Relaxed structures from a DFT study of these cases:
- the etch step (*Si)2SiH2 + H(g) → (*Si)SiH3 + *Si• (H• breaking the Si-Si back bond; once the site has reacted with 1 H2) on Si(100)-(2×1), with one H on each dimer atom
- the etch step H(g) → H (on its neighbour Si), with none of the surface's bonds parted (the first reaction of H• near the Si-Si back bond of (*Si)2SiH2; once the site has reacted with 1 H2) on Si(100)-(2×1), with one H on each dimer atom

They can include metastable forms and reference structures, such as a clean host or a free molecule. Learned potentials proposed many of the starting structures, and made any amorphous part.

A slab (H26Si56), relaxed in r2SCAN+rVV10 with the first 32 atoms held:
82
Lattice="10.8715 0 0 0 10.8715 0 0 0 22.5" pbc="T T F"
H 0.806 0.806 6.005
H 6.239 0.804 6
H 1.912 1.912 6.005
H 7.35 1.914 6
H 3.524 3.524 6.005
H 8.957 3.522 6
H 4.63 4.63 6.005
H 10.068 4.632 6
H 0.804 6.239 6
H 6.242 6.242 6.005
H 7.348 7.348 6.005
H 1.914 7.35 6
H 3.522 8.957 6
H 8.959 8.959 6.005
H 4.632 10.068 6
H 10.066 10.066 6.005
Si 0 0 6.928
Si 5.436 0 6.928
Si 2.718 2.718 6.928
Si 8.154 2.718 6.928
Si 0 5.436 6.928
Si 5.436 5.436 6.928
Si 2.718 8.154 6.928
Si 8.154 8.154 6.928
Si 4.077 1.359 8.287
Si 9.513 1.359 8.287
Si 1.359 4.077 8.287
Si 6.795 4.077 8.287
Si 4.077 6.795 8.287
Si 9.513 6.795 8.287
Si 1.359 9.513 8.287
Si 6.795 9.513 8.287
Si 8.131 0.023 9.641
Si 5.461 2.692 9.645
Si 10.867 2.734 9.644
Si 8.158 5.42 9.644
Si 2.692 5.461 9.644
Si 0.023 8.131 9.641
Si 5.42 8.158 9.644
Si 2.734 10.867 9.644
Si 4.077 4.077 10.915
Si 9.513 9.513 10.914
Si 1.385 1.385 10.962
Si 9.513 4.077 11.04
Si 6.768 6.768 10.962
Si 4.077 9.513 11.041
Si 6.797 1.356 11.084
Si 1.356 6.798 11.084
Si 0.003 0.003 12.231
Si 8.15 8.15 12.231
Si 2.76 2.76 12.299
Si 5.394 5.394 12.299
Si 8.183 2.726 12.452
Si 10.842 5.427 12.452
Si 2.726 8.183 12.452
Si 5.427 10.842 12.452
Si 9.591 1.285 13.717
Si 4.031 1.395 13.732
Si 1.395 4.031 13.732
Si 6.759 4.123 13.731
Si 4.122 6.759 13.732
Si 9.434 6.868 13.718
Si 6.868 9.434 13.718
Si 1.285 9.591 13.718
Si 2.212 0.504 14.946
Si 0.504 2.211 14.946
Si 7.649 5.942 14.945
Si 5.942 7.649 14.946
Si 10.363 8.662 14.93
Si 8.662 10.363 14.93
Si 5.529 2.625 15.059
Si 2.621 5.532 15.059
H 6.503 1.651 15.636
H 1.644 6.509 15.625
H 4.857 3.297 16.202
H 3.286 4.867 16.21
H 2.575 0.122 16.343
H 0.122 2.575 16.343
H 8.031 5.578 16.343
H 5.578 8.031 16.343
H 10.727 8.298 16.331
H 8.297 10.728 16.33

A slab (H26Si56), relaxed in r2SCAN+rVV10 with the first 32 atoms held:
82
Lattice="10.8715 0 0 0 10.8715 0 0 0 25" pbc="T T F"
H 0.806 0.806 6.005
H 6.239 0.804 6
H 1.912 1.912 6.005
H 7.35 1.914 6
H 3.524 3.524 6.005
H 8.957 3.522 6
H 4.63 4.63 6.005
H 10.068 4.632 6
H 0.804 6.239 6
H 6.242 6.242 6.005
H 7.348 7.348 6.005
H 1.914 7.35 6
H 3.522 8.957 6
H 8.959 8.959 6.005
H 4.632 10.068 6
H 10.066 10.066 6.005
Si 0 0 6.928
Si 5.436 0 6.928
Si 2.718 2.718 6.928
Si 8.154 2.718 6.928
Si 0 5.436 6.928
Si 5.436 5.436 6.928
Si 2.718 8.154 6.928
Si 8.154 8.154 6.928
Si 4.077 1.359 8.287
Si 9.513 1.359 8.287
Si 1.359 4.077 8.287
Si 6.795 4.077 8.287
Si 4.077 6.795 8.287
Si 9.513 6.795 8.287
Si 1.359 9.513 8.287
Si 6.795 9.513 8.287
Si 8.131 0.023 9.641
Si 5.461 2.692 9.644
Si 10.867 2.734 9.644
Si 8.158 5.42 9.644
Si 2.692 5.461 9.644
Si 0.023 8.131 9.641
Si 5.42 8.158 9.644
Si 2.734 10.867 9.644
Si 4.077 4.077 10.915
Si 9.513 9.513 10.914
Si 1.385 1.385 10.962
Si 9.513 4.077 11.04
Si 6.768 6.768 10.962
Si 4.077 9.513 11.041
Si 6.797 1.356 11.084
Si 1.356 6.798 11.084
Si 0.003 0.003 12.231
Si 8.15 8.15 12.231
Si 2.76 2.76 12.299
Si 5.394 5.394 12.299
Si 8.183 2.726 12.452
Si 10.842 5.427 12.452
Si 2.726 8.183 12.452
Si 5.427 10.842 12.452
Si 9.591 1.285 13.718
Si 4.03 1.395 13.732
Si 1.395 4.031 13.732
Si 6.759 4.123 13.731
Si 4.123 6.758 13.732
Si 9.434 6.868 13.718
Si 6.868 9.434 13.718
Si 1.285 9.591 13.718
Si 2.211 0.504 14.946
Si 0.504 2.211 14.946
Si 7.649 5.942 14.946
Si 5.942 7.649 14.946
Si 10.363 8.662 14.93
Si 8.662 10.363 14.93
Si 5.529 2.625 15.059
Si 2.621 5.532 15.059
H 6.504 1.65 15.633
H 1.644 6.51 15.624
H 4.859 3.295 16.204
H 3.286 4.868 16.211
H 2.575 0.123 16.343
H 0.122 2.575 16.343
H 8.03 5.578 16.343
H 5.578 8.03 16.343
H 10.727 8.298 16.331
H 8.297 10.728 16.33

A slab (H27Si56, net moment 1 μB), relaxed in r2SCAN+rVV10 with the first 32 atoms held:
83
Lattice="10.8715 0 0 0 10.8715 0 0 0 25" pbc="T T F"
H 0.806 0.806 6.005
H 6.239 0.804 6
H 1.912 1.912 6.005
H 7.35 1.914 6
H 3.524 3.524 6.005
H 8.957 3.522 6
H 4.63 4.63 6.005
H 10.068 4.632 6
H 0.804 6.239 6
H 6.242 6.242 6.005
H 7.348 7.348 6.005
H 1.914 7.35 6
H 3.522 8.957 6
H 8.959 8.959 6.005
H 4.632 10.068 6
H 10.066 10.066 6.005
Si 0 0 6.928
Si 5.436 0 6.928
Si 2.718 2.718 6.928
Si 8.154 2.718 6.928
Si 0 5.436 6.928
Si 5.436 5.436 6.928
Si 2.718 8.154 6.928
Si 8.154 8.154 6.928
Si 4.077 1.359 8.287
Si 9.513 1.359 8.287
Si 1.359 4.077 8.287
Si 6.795 4.077 8.287
Si 4.077 6.795 8.287
Si 9.513 6.795 8.287
Si 1.359 9.513 8.287
Si 6.795 9.513 8.287
Si 8.13 0.022 9.641
Si 5.459 2.688 9.643
Si 10.868 2.734 9.648
Si 8.169 5.415 9.633
Si 2.692 5.46 9.645
Si 0.023 8.126 9.641
Si 5.416 8.162 9.643
Si 2.729 0.009 9.654
Si 4.08 4.078 10.913
Si 6.79 6.775 10.935
Si 9.516 9.512 10.91
Si 1.392 1.412 10.99
Si 9.507 4.071 11.042
Si 4.067 9.511 11.045
Si 6.79 1.349 11.083
Si 1.347 6.784 11.086
Si 8.148 8.154 12.229
Si 0.008 10.869 12.226
Si 2.773 2.8 12.344
Si 5.431 5.389 12.258
Si 8.175 2.716 12.45
Si 10.828 5.42 12.46
Si 2.712 8.168 12.452
Si 5.418 10.84 12.458
Si 4.199 6.784 13.637
Si 9.57 1.257 13.702
Si 4.03 1.395 13.746
Si 6.759 4.118 13.726
Si 9.423 6.869 13.717
Si 6.855 9.424 13.718
Si 1.277 9.579 13.719
Si 1.36 4.042 13.782
Si 2.203 0.492 14.942
Si 0.474 2.172 14.925
Si 7.647 5.933 14.947
Si 5.938 7.63 14.948
Si 10.35 8.66 14.934
Si 8.643 10.354 14.93
Si 5.464 2.696 15.072
H 1.893 6.882 15.284
Si 1.9 5.43 15.611
H 6.397 1.785 15.799
H 4.704 3.464 16.094
H 2.558 0.115 16.342
H 0.094 2.526 16.325
H 8.035 5.565 16.341
H 5.542 8.019 16.333
H 10.711 8.294 16.335
H 8.279 10.736 16.326
H 3.132 5.092 16.365
H 0.732 5.218 16.52

A slab (H27Si56, net moment 1 μB), relaxed in r2SCAN+rVV10 with the first 32 atoms held:
83
Lattice="10.8715 0 0 0 10.8715 0 0 0 25" pbc="T T F"
H 0.806 0.806 6.005
H 6.239 0.804 6
H 1.912 1.912 6.005
H 7.35 1.914 6
H 3.524 3.524 6.005
H 8.957 3.522 6
H 4.63 4.63 6.005
H 10.068 4.632 6
H 0.804 6.239 6
H 6.242 6.242 6.005
H 7.348 7.348 6.005
H 1.914 7.35 6
H 3.522 8.957 6
H 8.959 8.959 6.005
H 4.632 10.068 6
H 10.066 10.066 6.005
Si 0 0 6.928
Si 5.436 0 6.928
Si 2.718 2.718 6.928
Si 8.154 2.718 6.928
Si 0 5.436 6.928
Si 5.436 5.436 6.928
Si 2.718 8.154 6.928
Si 8.154 8.154 6.928
Si 4.077 1.359 8.287
Si 9.513 1.359 8.287
Si 1.359 4.077 8.287
Si 6.795 4.077 8.287
Si 4.077 6.795 8.287
Si 9.513 6.795 8.287
Si 1.359 9.513 8.287
Si 6.795 9.513 8.287
Si 8.13 0.022 9.641
Si 5.459 2.688 9.643
Si 10.868 2.734 9.648
Si 8.17 5.415 9.634
Si 2.692 5.459 9.645
Si 0.023 8.125 9.641
Si 5.416 8.161 9.643
Si 2.728 0.009 9.653
Si 4.079 4.077 10.913
Si 6.79 6.775 10.936
Si 9.515 9.512 10.91
Si 1.392 1.412 10.989
Si 9.508 4.071 11.043
Si 4.068 9.511 11.044
Si 6.79 1.349 11.082
Si 1.347 6.784 11.086
Si 8.148 8.153 12.23
Si 0.007 10.869 12.226
Si 2.772 2.798 12.344
Si 5.43 5.387 12.26
Si 8.175 2.716 12.45
Si 10.83 5.42 12.463
Si 2.71 8.17 12.451
Si 5.418 10.84 12.458
Si 4.199 6.788 13.633
Si 9.57 1.257 13.701
Si 4.03 1.394 13.746
Si 6.758 4.118 13.727
Si 9.423 6.868 13.719
Si 6.856 9.425 13.718
Si 1.277 9.58 13.72
Si 1.363 4.042 13.785
Si 2.202 0.492 14.943
Si 0.474 2.172 14.925
Si 7.646 5.933 14.947
Si 5.938 7.631 14.947
Si 10.349 8.66 14.936
Si 8.644 10.355 14.931
Si 5.469 2.688 15.072
H 1.87 6.878 15.288
Si 1.937 5.426 15.608
H 6.407 1.772 15.787
H 4.716 3.448 16.105
H 2.558 0.115 16.343
H 0.091 2.524 16.325
H 3.208 5.128 16.311
H 8.032 5.565 16.342
H 5.541 8.02 16.332
H 10.711 8.295 16.336
H 8.28 10.737 16.326
H 0.817 5.173 16.566

A slab (H27Si56, net moment 1 μB), relaxed in r2SCAN+rVV10 with the first 32 atoms held:
83
Lattice="10.8715 0 0 0 10.8715 0 0 0 25" pbc="T T F"
H 0.806 0.806 6.006
H 6.239 0.804 6
H 1.912 1.912 6.006
H 7.35 1.914 6
H 3.524 3.524 6.006
H 8.957 3.522 6
H 4.63 4.63 6.006
H 10.068 4.632 6
H 0.804 6.239 6
H 6.242 6.242 6.006
H 7.348 7.348 6.006
H 1.914 7.35 6
H 3.522 8.957 6
H 8.959 8.959 6.006
H 4.632 10.068 6
H 10.066 10.066 6.006
Si 0 0 6.928
Si 5.436 0 6.928
Si 2.718 2.718 6.928
Si 8.154 2.718 6.928
Si 0 5.436 6.928
Si 5.436 5.436 6.928
Si 2.718 8.154 6.928
Si 8.154 8.154 6.928
Si 4.077 1.359 8.287
Si 9.513 1.359 8.287
Si 1.359 4.077 8.287
Si 6.795 4.077 8.287
Si 4.077 6.795 8.287
Si 9.513 6.795 8.287
Si 1.359 9.513 8.287
Si 6.795 9.513 8.287
Si 8.13 0.022 9.641
Si 5.459 2.689 9.643
Si 10.869 2.734 9.649
Si 8.169 5.416 9.633
Si 2.692 5.46 9.645
Si 0.024 8.126 9.641
Si 5.416 8.162 9.644
Si 2.729 0.009 9.654
Si 4.08 4.078 10.913
Si 6.789 6.774 10.935
Si 9.515 9.511 10.91
Si 1.393 1.412 10.99
Si 9.507 4.071 11.042
Si 4.066 9.51 11.046
Si 6.79 1.349 11.083
Si 1.348 6.784 11.087
Si 8.147 8.154 12.23
Si 0.008 10.869 12.226
Si 2.772 2.8 12.345
Si 5.43 5.389 12.26
Si 8.175 2.717 12.45
Si 10.828 5.42 12.461
Si 2.713 8.167 12.454
Si 5.418 10.84 12.458
Si 4.195 6.779 13.641
Si 9.57 1.258 13.702
Si 4.03 1.395 13.747
Si 6.758 4.119 13.726
Si 9.422 6.869 13.719
Si 6.855 9.424 13.72
Si 1.277 9.579 13.72
Si 1.36 4.043 13.783
Si 2.202 0.492 14.942
Si 0.474 2.172 14.925
Si 7.646 5.934 14.947
Si 5.935 7.63 14.947
Si 10.349 8.661 14.935
Si 8.643 10.355 14.93
Si 5.465 2.695 15.072
H 1.884 6.882 15.289
Si 1.905 5.43 15.611
H 6.398 1.782 15.796
H 4.706 3.461 16.097
H 2.558 0.116 16.342
H 0.093 2.526 16.325
H 8.035 5.565 16.341
H 5.541 8.018 16.333
H 10.71 8.296 16.336
H 8.279 10.737 16.326
H 3.142 5.097 16.358
H 0.744 5.206 16.527

A slab (H27Si56, net moment 1 μB), relaxed in r2SCAN+rVV10 with the first 32 atoms held:
83
Lattice="10.8715 0 0 0 10.8715 0 0 0 25" pbc="T T F"
H 0.806 0.806 6.005
H 6.239 0.804 6
H 1.912 1.912 6.005
H 7.35 1.914 6
H 3.524 3.524 6.005
H 8.957 3.522 6
H 4.63 4.63 6.005
H 10.068 4.632 6
H 0.804 6.239 6
H 6.242 6.242 6.005
H 7.348 7.348 6.005
H 1.914 7.35 6
H 3.522 8.957 6
H 8.959 8.959 6.005
H 4.632 10.068 6
H 10.066 10.066 6.005
Si 0 0 6.928
Si 5.436 0 6.928
Si 2.718 2.718 6.928
Si 8.154 2.718 6.928
Si 0 5.436 6.928
Si 5.436 5.436 6.928
Si 2.718 8.154 6.928
Si 8.154 8.154 6.928
Si 4.077 1.359 8.287
Si 9.513 1.359 8.287
Si 1.359 4.077 8.287
Si 6.795 4.077 8.287
Si 4.077 6.795 8.287
Si 9.513 6.795 8.287
Si 1.359 9.513 8.287
Si 6.795 9.513 8.287
Si 8.13 0.022 9.641
Si 5.459 2.688 9.643
Si 10.869 2.734 9.648
Si 8.169 5.415 9.633
Si 2.692 5.459 9.645
Si 0.023 8.126 9.641
Si 5.415 8.162 9.643
Si 2.729 0.009 9.654
Si 4.08 4.078 10.912
Si 6.79 6.775 10.935
Si 9.516 9.512 10.91
Si 1.393 1.412 10.99
Si 9.506 4.07 11.041
Si 4.067 9.51 11.045
Si 6.79 1.349 11.083
Si 1.347 6.784 11.086
Si 8.148 8.154 12.23
Si 0.008 10.869 12.226
Si 2.773 2.801 12.344
Si 5.431 5.388 12.258
Si 8.176 2.715 12.449
Si 10.827 5.42 12.459
Si 2.713 8.167 12.453
Si 5.417 10.84 12.458
Si 4.198 6.781 13.639
Si 9.57 1.257 13.703
Si 4.03 1.396 13.747
Si 6.759 4.118 13.725
Si 9.422 6.868 13.717
Si 6.854 9.424 13.719
Si 1.278 9.579 13.72
Si 1.359 4.043 13.781
Si 2.203 0.492 14.942
Si 0.474 2.173 14.924
Si 7.646 5.932 14.947
Si 5.937 7.629 14.948
Si 10.35 8.659 14.935
Si 8.643 10.353 14.931
Si 5.467 2.695 15.071
H 1.909 6.882 15.291
Si 1.892 5.429 15.612
H 6.401 1.781 15.793
H 4.712 3.463 16.098
H 2.559 0.116 16.342
H 0.095 2.529 16.324
H 8.035 5.564 16.34
H 5.542 8.018 16.334
H 10.712 8.293 16.335
H 8.278 10.735 16.327
H 3.108 5.069 16.38
H 0.709 5.231 16.504

A slab (H27Si56, net moment 1 μB), relaxed in r2SCAN+rVV10 with the first 32 atoms held:
83
Lattice="10.8715 0 0 0 10.8715 0 0 0 25" pbc="T T F"
H 0.806 0.806 6.005
H 6.239 0.804 6
H 1.912 1.912 6.005
H 7.35 1.914 6
H 3.524 3.524 6.005
H 8.957 3.522 6
H 4.63 4.63 6.005
H 10.068 4.632 6
H 0.804 6.239 6
H 6.242 6.242 6.005
H 7.348 7.348 6.005
H 1.914 7.35 6
H 3.522 8.957 6
H 8.959 8.959 6.005
H 4.632 10.068 6
H 10.066 10.066 6.005
Si 0 0 6.928
Si 5.436 0 6.928
Si 2.718 2.718 6.928
Si 8.154 2.718 6.928
Si 0 5.436 6.928
Si 5.436 5.436 6.928
Si 2.718 8.154 6.928
Si 8.154 8.154 6.928
Si 4.077 1.359 8.287
Si 9.513 1.359 8.287
Si 1.359 4.077 8.287
Si 6.795 4.077 8.287
Si 4.077 6.795 8.287
Si 9.513 6.795 8.287
Si 1.359 9.513 8.287
Si 6.795 9.513 8.287
Si 8.13 0.022 9.641
Si 5.459 2.688 9.643
Si 10.868 2.734 9.648
Si 8.17 5.415 9.634
Si 2.692 5.459 9.645
Si 0.023 8.125 9.641
Si 5.416 8.161 9.643
Si 2.728 0.009 9.654
Si 4.079 4.077 10.913
Si 6.79 6.775 10.936
Si 9.515 9.512 10.91
Si 1.392 1.412 10.989
Si 9.508 4.071 11.043
Si 4.068 9.511 11.044
Si 6.79 1.349 11.082
Si 1.347 6.784 11.086
Si 8.148 8.153 12.23
Si 0.007 10.869 12.226
Si 2.772 2.799 12.344
Si 5.43 5.387 12.26
Si 8.175 2.716 12.45
Si 10.83 5.42 12.462
Si 2.71 8.17 12.451
Si 5.418 10.84 12.458
Si 4.199 6.788 13.634
Si 9.57 1.257 13.701
Si 4.03 1.394 13.746
Si 6.758 4.118 13.727
Si 9.423 6.868 13.719
Si 6.856 9.425 13.718
Si 1.277 9.58 13.72
Si 1.363 4.042 13.784
Si 2.202 0.492 14.943
Si 0.474 2.172 14.925
Si 7.646 5.933 14.947
Si 5.938 7.631 14.947
Si 10.349 8.66 14.936
Si 8.644 10.355 14.931
Si 5.468 2.69 15.072
H 1.873 6.878 15.287
Si 1.932 5.426 15.608
H 6.405 1.774 15.789
H 4.714 3.451 16.103
H 2.558 0.115 16.343
H 0.091 2.525 16.325
H 3.199 5.124 16.318
H 8.033 5.565 16.342
H 5.542 8.02 16.333
H 10.711 8.295 16.336
H 8.28 10.737 16.326
H 0.806 5.179 16.559
